Relaxed surfaces of Ca3SnO (P63/mmc)

Miller indices refer to the conventional cell with roughly a = 7.0 Å, c = 5.8 Å. A slab's termination, or an adsorbate's site, needn't be the most stable one. Unless it was free, the lattice is the bulk crystal's, which may come from another functional.

A (10-11) slab (18 Ca, 6 O and 6 Sn atoms), relaxed in r2SCAN with the first 12 atoms held:
30
Lattice="6.8383 0 0 3.4192 8.2256 0 0 0 27.3501" pbc="T T F"
Ca 5.205 4.273 11.62
Ca 8.472 4.273 11.62
O 6.838 5.943 11.993
Ca 5.205 7.612 12.366
Ca 8.472 7.612 12.366
Sn 6.838 2.11 13.706
Ca 3.419 2.047 13.767
O 6.838 7.924 14.048
Ca 6.838 5.575 14.33
Sn 3.419 5.512 14.391
Ca 1.786 0.01 15.73
Ca 5.053 0.01 15.73
Ca 0.985 0.106 7.48
O 7.003 2.008 7.899
Ca 5.298 3.411 8.244
Ca 1.695 3.565 8.365
Sn 3.439 6.243 9.606
Ca 6.872 6.396 9.671
O 6.842 3.983 9.867
Sn 3.391 1.549 10.226
Ca 6.809 1.551 10.224
O 3.412 1.713 16.14
Ca 1.759 3.369 16.378
Ca 4.953 3.418 16.77
Sn 6.793 6.072 17.642
Ca 3.386 6.052 18.146
Sn 6.8 1.152 18.276
O 3.018 3.74 18.295
Ca 3.346 1.243 18.475
Ca 7.905 3.798 19.454

A (10-10) slab (18 Ca, 6 O and 6 Sn atoms), relaxed in r2SCAN:
30
Lattice="5.7087 0 0 0 6.8383 0 0 0 30.8124" pbc="T T F"
Ca 1.427 3.419 7.61
Sn 1.427 0 7.7
Ca 4.282 1.652 8.592
Ca 4.282 5.186 8.592
O 2.875 3.419 9.397
O 5.688 3.419 9.397
Ca 1.427 1.777 10.429
Ca 1.427 5.061 10.429
Ca 4.282 3.419 11.339
Sn 4.282 0 11.496
Sn 1.427 3.419 13.421
Ca 1.427 0 13.529
Ca 4.282 1.633 14.458
Ca 4.282 5.206 14.458
O 0 0 15.406
O 2.854 0 15.406
Ca 1.427 1.633 16.355
Ca 1.427 5.206 16.355
Ca 4.282 0 17.284
Sn 4.282 3.419 17.392
Sn 1.427 0 19.316
Ca 1.427 3.419 19.473
Ca 4.282 1.777 20.384
Ca 4.282 5.061 20.384
O 0.021 3.419 21.416
O 2.834 3.419 21.416
Ca 1.427 1.652 22.221
Ca 1.427 5.186 22.221
Sn 4.282 0 23.112
Ca 4.282 3.419 23.202

A (10-11) slab (18 Ca, 6 O and 6 Sn atoms), relaxed in r2SCAN with the first 10 atoms held:
30
Lattice="6.8383 0 0 3.4192 8.2256 0 0 0 26.0107" pbc="T T F"
Ca 5.205 4.273 11.62
Ca 8.472 4.273 11.62
O 6.838 5.943 11.993
Ca 5.205 7.612 12.366
Ca 8.472 7.612 12.366
Sn 6.838 2.11 13.706
Ca 3.419 2.047 13.767
O 6.838 7.924 14.048
Ca 6.838 5.575 14.33
Sn 3.419 5.512 14.391
Ca 1.631 0.266 7.585
Ca 5.207 0.266 7.585
O 6.838 1.823 7.875
Ca 1.604 3.637 8.189
Ca 5.234 3.637 8.189
Sn 3.419 6.355 9.554
Ca 6.838 6.32 9.714
O 6.838 3.966 9.83
Sn 3.419 1.578 10.151
Ca 6.838 1.613 10.245
Ca 1.795 0.015 15.786
Ca 5.043 0.015 15.786
O 3.419 1.703 16.125
Ca 1.805 3.409 16.626
Ca 5.034 3.409 16.626
Sn 6.838 6.081 17.649
O 3.419 3.718 18.132
Sn 6.838 1.106 18.329
Ca 3.419 5.854 18.496
Ca 3.419 1.482 18.585

A (30-31) slab (72 Ca, 24 O and 24 Sn atoms), relaxed in r2SCAN:
120
Lattice="13.6766 0 0 3.4192 18.1211 0 0 0 26.2139" pbc="T T F"
Ca 2.933 15.415 7.924
O 3.315 17.446 7.961
Sn 3.429 6.992 8.102
Sn 10.272 6.974 8.106
Ca 13.695 7.1 8.068
Ca 6.847 7.165 8.074
Ca 10.279 15.269 8.234
Ca 1.653 4.011 8.34
Ca 12.066 4.037 8.33
Ca 5.212 4.147 8.355
Ca 8.494 4.132 8.359
O 13.688 2.44 8.662
Ca 1.497 0.406 8.771
O 6.856 2.466 8.769
Ca 12.146 0.549 8.914
Sn 7.21 16.319 8.933
Sn 13.41 16.268 8.949
Ca 8.432 0.832 9.32
Ca 5.238 0.891 9.32
O 13.697 5.209 9.392
O 6.853 5.275 9.432
Ca 6.854 13.114 9.532
Sn 10.258 12.508 9.635
Sn 3.397 12.647 9.606
Ca 13.632 13.025 9.589
Ca 11.948 9.639 9.778
Ca 5.112 9.734 9.771
Ca 8.551 9.713 9.789
Ca 15.397 9.675 9.765
O 13.685 8.016 10.161
O 6.837 8.085 10.16
Ca 1.64 6.323 10.801
Ca 12.064 6.306 10.805
Ca 5.204 6.423 10.822
Ca 8.486 6.422 10.823
Ca 13.706 3.085 10.901
Sn 3.457 3.349 10.95
Sn 10.263 3.295 10.927
Ca 6.861 3.338 11.029
O 13.674 10.738 10.965
O 6.82 10.784 10.988
Ca 5.196 15.351 11.502
Ca 8.5 15.337 11.64
Ca 15.322 15.286 11.589
Ca 12.023 15.276 11.653
O 6.816 13.593 11.845
O 13.676 13.531 11.885
Ca 3.341 0.131 12.016
Sn 13.679 0.096 12.024
Ca 10.345 0.069 12.056
Sn 6.852 0.194 12.056
Ca 15.317 11.905 12.247
Ca 5.169 11.975 12.233
Ca 8.444 11.962 12.25
Ca 12.04 11.894 12.271
Ca 13.685 8.88 12.42
Ca 6.82 8.952 12.444
Sn 10.258 8.727 12.561
Sn 3.412 8.785 12.555
O 6.828 16.214 13.092
O 13.687 16.157 13.122
Sn 6.838 5.523 13.653
Sn 13.683 5.466 13.659
Ca 10.275 5.299 13.77
Ca 3.411 5.371 13.794
Ca 5.055 2.356 13.943
Ca 1.779 2.345 13.967
Ca 8.651 2.288 13.964
Ca 11.927 2.276 13.981
Sn 10.244 14.056 14.158
Ca 13.755 14.119 14.197
Sn 3.417 14.154 14.189
Ca 6.751 14.181 14.158
O 3.42 0.72 14.329
O 10.28 0.658 14.369
Ca 12.014 17.034 14.574
Ca 5.193 17.085 14.625
Ca 8.491 17.095 14.561
Ca 15.319 17.021 14.712
O 3.422 3.512 15.248
O 10.275 3.467 15.226
Ca 10.235 10.913 15.185
Sn 13.638 10.902 15.264
Sn 6.833 10.955 15.287
Ca 3.39 11.166 15.313
Ca 8.61 7.828 15.391
Ca 11.892 7.827 15.392
Ca 1.78 7.927 15.413
Ca 5.032 7.944 15.409
O 3.41 6.235 16.053
O 10.259 6.165 16.054
Ca 8.544 4.537 16.425
Ca 11.984 4.516 16.443
Ca 1.699 4.575 16.449
Ca 5.147 4.611 16.436
Ca 3.463 1.225 16.625
Sn 13.699 1.603 16.608
Sn 6.837 1.742 16.578
Ca 10.242 1.136 16.682
O 3.399 9.041 16.822
O 10.243 8.976 16.782
Ca 8.664 13.418 16.894
Ca 11.858 13.36 16.893
Ca 4.95 13.701 17.3
Sn 7.105 16.103 17.265
Sn 13.305 16.052 17.281
O 10.24 11.784 17.445
Ca 15.599 13.844 17.443
O 3.407 11.81 17.551
Ca 8.601 10.118 17.855
Ca 11.884 10.104 17.859
Ca 5.03 10.213 17.884
Ca 15.443 10.239 17.874
Ca 10.236 17.102 17.98
Ca 10.249 7.085 18.14
Ca 3.401 7.151 18.146
Sn 6.823 7.276 18.108
Sn 13.667 7.258 18.112
O 3.523 14.925 18.253
Ca 3.906 16.957 18.29

A (11-21) slab (48 Ca, 16 O and 16 Sn atoms), relaxed in r2SCAN:
80
Lattice="11.8443 0 0 0 13.3086 0 0 0 26.8839" pbc="T T F"
Ca 11.583 11.786 6.984
Ca 3.877 0.098 7.742
Sn 9.799 0.766 7.708
Ca 10.587 4.192 7.753
O 0.081 5.99 8.352
O 5.87 13.106 8.417
Ca 6.784 1.829 8.685
Ca 7.618 11.761 8.7
Ca 0.465 8.115 8.779
Sn 1.969 11.233 9.047
Ca 1.765 4.772 9.11
Ca 0.751 1.409 9.154
Ca 7.264 8.102 9.24
Sn 7.912 4.829 9.297
O 11.771 3.549 9.736
O 6.178 10.248 9.726
Ca 4.211 9.137 10.345
Sn 3.782 2.273 10.368
Ca 10.85 5.715 10.441
Ca 5.122 12.318 10.423
Ca 5.129 5.559 10.542
Ca 9.878 2.328 10.561
Ca 10.748 12.229 10.584
Sn 9.883 8.95 10.713
O 5.984 7.757 11.138
O 11.787 1.066 11.264
Sn 2.062 6.554 11.78
Ca 6.988 9.924 11.818
Ca 0.882 3.133 11.902
Ca 1.845 13.123 11.928
Ca 0.931 9.807 11.985
Sn 7.903 13.185 12.049
Ca 6.926 3.2 12.093
Ca 7.846 6.513 12.089
O 5.934 5.297 12.702
O 11.821 11.91 12.719
Ca 4.976 7.396 13.238
Sn 3.985 10.687 13.343
Ca 10.882 0.678 13.373
Ca 4.057 4.062 13.366
Ca 4.96 0.76 13.511
Sn 9.908 4.059 13.54
Ca 9.979 10.685 13.518
Ca 10.898 7.351 13.646
O 5.899 2.836 14.164
O 0.012 9.449 14.182
Sn 1.981 1.562 14.835
Ca 1.924 8.234 14.795
Ca 1.004 11.546 14.79
Ca 6.853 4.94 14.899
Ca 7.767 1.624 14.956
Ca 6.804 11.614 14.982
Ca 1.065 4.822 15.066
Sn 7.984 8.193 15.104
O 5.865 0.372 15.62
O 0.062 6.99 15.746
Sn 3.961 5.797 16.171
Ca 4.826 2.517 16.3
Ca 11.051 9.188 16.342
Ca 3.956 12.419 16.323
Ca 4.928 9.031 16.443
Ca 11.044 2.428 16.461
Ca 10.134 5.61 16.539
Sn 9.704 12.473 16.516
O 5.849 11.197 17.148
O 0.256 4.498 17.158
Ca 1.342 6.645 17.644
Sn 1.99 9.918 17.587
Ca 6.673 0.029 17.729
Sn 7.891 3.514 17.837
Ca 7.688 9.975 17.774
Ca 6.387 6.632 18.105
Ca 1.696 2.986 18.184
Ca 0.861 12.918 18.199
O 11.792 1.641 18.467
O 6.003 8.757 18.532
Ca 9.799 1.34 19.142
Ca 4.665 10.555 19.131
Sn 3.877 0.672 19.176
Ca 5.661 2.961 19.899
